Relaxed surfaces of Fe4CoAl2 (R-3m)

Miller indices refer to the conventional cell with roughly a = 4.0 Å, c = 17.5 Å. A slab's termination, or an adsorbate's site, needn't be the most stable one. Unless it was free, the lattice is the bulk crystal's, which may come from another functional.

A (11-20) slab with H added as an adsorbate (8 Al, 4 Co, 16 Fe and 1 H atoms, net moment 46.7 μB), relaxed in r2SCAN with the first 14 atoms held:
29
Lattice="6.2791 0 0 -2.6498 6.5493 0 0 0 20.2585" pbc="T T F"
Al 4.619 1.805 5.766
Fe 0.711 2.843 5.759
Fe 2.918 3.707 5.759
Al -0.99 4.745 5.766
Fe 2.199 0.921 5.879
Fe 1.43 5.628 5.879
Co 0 0 5.95
Fe 2.726 2.38 7.834
Co -1.325 3.275 7.831
Fe 0.904 4.169 7.834
Fe 4.225 0.418 7.855
Al 0.342 1.422 7.891
Al 3.288 5.127 7.891
Fe -0.596 6.132 7.855
Fe 2.23 0.884 9.919
Al 4.615 1.83 9.877
Fe 0.738 2.866 9.936
Fe 2.909 3.683 9.896
Al -0.973 4.698 9.866
Fe 1.422 5.644 9.915
Co -2.642 6.545 9.934
Co -1.291 3.243 11.798
Fe 2.781 2.348 11.875
Fe 4.268 0.404 12.035
Al 0.367 1.453 12.008
Fe 0.915 4.176 11.968
Al 3.355 5.059 11.954
Fe -0.584 6.121 11.987
H 0.757 5.655 12.996

A (11-20) slab with H added as an adsorbate (8 Al, 4 Co, 16 Fe and 1 H atoms, net moment 46.6 μB), relaxed in r2SCAN with the first 14 atoms held:
29
Lattice="6.2791 0 0 -2.6498 6.5493 0 0 0 20.2585" pbc="T T F"
Al 4.619 1.805 5.766
Fe 0.711 2.843 5.759
Fe 2.918 3.707 5.759
Al -0.99 4.745 5.766
Fe 2.199 0.921 5.879
Fe 1.43 5.628 5.879
Co 0 0 5.95
Fe 2.726 2.38 7.834
Co -1.325 3.275 7.831
Fe 0.904 4.169 7.834
Fe 4.225 0.418 7.855
Al 0.342 1.422 7.891
Al 3.288 5.127 7.891
Fe -0.596 6.132 7.855
Co 0.006 0.004 9.925
Fe 2.229 0.878 9.937
Al 4.619 1.862 9.889
Fe 0.743 2.857 9.894
Fe 2.907 3.691 9.896
Al -0.981 4.694 9.861
Fe 1.402 5.656 9.922
Fe 2.73 2.361 11.855
Co 4.921 3.34 11.873
Fe 0.863 4.176 11.877
Al 3.221 5.1 11.944
Fe 4.202 0.441 12.006
Al 0.311 1.484 11.983
Fe -0.656 6.091 12.046
H -0.555 4.481 12.9

A (11-20) slab with NH2 added as an adsorbate (8 Al, 4 Co, 16 Fe, 2 H and 1 N atoms, net moment 46.7 μB), relaxed in r2SCAN with the first 14 atoms held:
31
Lattice="6.2791 0 0 -2.6498 6.5493 0 0 0 20.2585" pbc="T T F"
Al 4.619 1.805 5.766
Fe 0.711 2.843 5.759
Fe 2.918 3.707 5.759
Al -0.99 4.745 5.766
Fe 2.199 0.921 5.879
Fe 1.43 5.628 5.879
Co 0 0 5.95
Fe 2.726 2.38 7.834
Co -1.325 3.275 7.831
Fe 0.904 4.169 7.834
Fe 4.225 0.418 7.855
Al 0.342 1.422 7.891
Al 3.288 5.127 7.891
Fe -0.596 6.132 7.855
Co 0.001 0 9.941
Fe 2.227 0.888 9.926
Al 4.608 1.835 9.904
Fe 0.723 2.854 9.867
Fe 2.907 3.696 9.866
Al -0.977 4.714 9.905
Fe 1.403 5.662 9.926
Fe 2.729 2.398 11.786
Fe 0.904 4.151 11.787
Al 0.334 1.461 11.929
Co -1.324 3.275 11.88
Al 3.298 5.088 11.929
Fe 4.242 0.464 12.144
Fe -0.61 6.085 12.143
N 3.141 0.001 13.719
H 2.787 0.74 14.315
H 0.845 5.811 14.315

A (11-20) slab (8 Al, 4 Co and 16 Fe atoms, net moment 47 μB), relaxed in r2SCAN with the first 14 atoms held:
28
Lattice="6.2791 0 0 -2.6498 6.5493 0 0 0 20.2585" pbc="T T F"
Al 4.619 1.805 5.766
Fe 0.711 2.843 5.759
Fe 2.918 3.707 5.759
Al -0.99 4.745 5.766
Fe 2.199 0.921 5.879
Fe 1.43 5.628 5.879
Co 0 0 5.95
Fe 2.726 2.38 7.834
Co -1.325 3.275 7.831
Fe 0.904 4.169 7.834
Fe 4.225 0.418 7.855
Al 0.342 1.422 7.891
Al 3.288 5.127 7.891
Fe -0.596 6.132 7.855
Co 0.001 0 9.93
Fe 2.229 0.894 9.923
Al 4.615 1.853 9.87
Fe 0.731 2.861 9.903
Fe 2.9 3.688 9.903
Al -0.984 4.696 9.871
Fe 1.401 5.656 9.923
Co -1.324 3.275 11.82
Fe 2.757 2.349 11.881
Fe 0.875 4.2 11.881
Fe 4.247 0.428 12.003
Al 0.336 1.474 11.994
Al 3.296 5.076 11.994
Fe -0.614 6.121 12.003
